Computed properties of YCo3O6 (C2/m)

The starting structure is a guess, made by putting other elements into another crystal's structure, and relaxing or resizing it with learned potentials.

How was it computed?
The geometry is from HSE06 (VASP, 520 eV cutoff) under symmetry constraints. Single-point runs followed with local-orbital PBEsol+U (SIESTA; U = 3.5 eV on Co 3d). Values from r2SCAN (VASP) and the machine-learned potential SevenNet-0 follow a separate relaxation.

Computing times, on virtual CPUs of a shared AMD EPYC server
Method | k-points | One run
HSE06 (VASP) | 3×3×3 | not given
r2SCAN (VASP) | 6×6×5 | not given
PBEsol+U (SIESTA) | 6×6×5 | 70 s on 4 CPUs
TPSS (VASP) | 6×6×5 | not given
TASK (VASP) | 6×6×5 | not given
HSEsol (VASP) | 3×3×3 | not given
HSE06+BSE (VASP) | 6×6×5 | not given
SevenNet-0 | n/a | under 1 s on 1 CPU
One run is the wall time to compute the 10-atom cell from scratch, at fixed geometry with those k-points, plus any analysis of its bands, orbitals and charges, which differs between methods. Semilocal runs correct the energies, forces and stresses of HSE06 (VASP) for a coarse k-mesh, and a single run's time leaves them out. The time of a method with +BSE in its name includes its semilocal bands and screening, but not the run whose gap it borrows.

The properties listed below are for a state with no moment on Co. Optical values are for the mean permittivity over polarisations, from direct transitions, broadened by 0.1 eV or more, and lack excitons, local fields and phonons. They have a k-mesh of their own (10×10×8), which can leave them a few per cent off. For HSE06 they come from its own bands, often on a coarser mesh. The onset of absorption is not the band gap. In tests on known crystals, it was typically 23% too low in PBEsol and 8% too low in r2SCAN, but 9% too high with the hybrid HSE06. In tests on transparent crystals, the index at 589 nm was typically 11% too high in PBEsol and 6% too high in r2SCAN, and 3 or 4% off with the hybrid HSE06. The HSE06 k-mesh is coarse, which can put its gap about 0.05 eV off.

Where are the atoms?
Monoclinic, C2/m (No. 12), with a = 4.861 Å, b = 8.412 Å, c = 5.467 Å, β = 107.2°
O 4i (0.226, 0, 0.690), 8j (0.267, 0.165, 0.308)
Co 2d (0, 1/2, 1/2), 4h (0, 0.168, 1/2)
Y 2a (0, 0, 0)

Y has 6 O at 2.27 Å; Co has 6 O at 1.90 to 1.92 Å.

What is known of its stability?
At 0 K, SevenNet-0 finds no imaginary vibration in a supercell of 80 atoms.

What does the calculation predict?
Band gap (eV): HSE06 gives 4.15, r2SCAN gives 1.81, PBEsol+U gives 2.18
Formation energy (eV/atom): HSE06 gives −2.017, r2SCAN gives −2.002
Volume per atom (Å³): HSE06 gives 10.68, r2SCAN gives 10.76, SevenNet-0 gives 11.26
Onset of strong absorption (10 per μm), in eV: HSE06 gives 4.45, r2SCAN gives 2.18
Reflectance at 589 nm (%): HSE06 gives 14.1, r2SCAN gives 27.5
Refractive index at 589 nm: HSE06 gives 2.20, r2SCAN gives 3.16

In HSE06 the gap is indirect. In GPAW, PBEsol gives a reflectance at 589 nm of 29.7% (while in VASP it gives 32.8%). Excitons were added by the Bethe-Salpeter equation (HSE06+BSE, in VASP), on r2SCAN bands moved rigidly to the gap of HSE06. In tests, such excitons' binding energies lay 10 to 90% above those of published calculations. The ions are held still. In a polar crystal their screening weakens the real binding, at times severalfold if it is well under 1 eV. HSE06's gap is often 1 to 3 eV too narrow in a wide-gap crystal, and about 1 eV in a thin film, which puts the excitons too low by as much, and an index up to 15% too high. In HSE06+BSE, the lowest direct exciton's binding energy is 1.75 eV, the lowest bright exciton's energy is 3.77 eV and the onset of strong absorption is 3.64 eV. The binding energy counts from the smallest direct gap, and that exciton is dark or weak.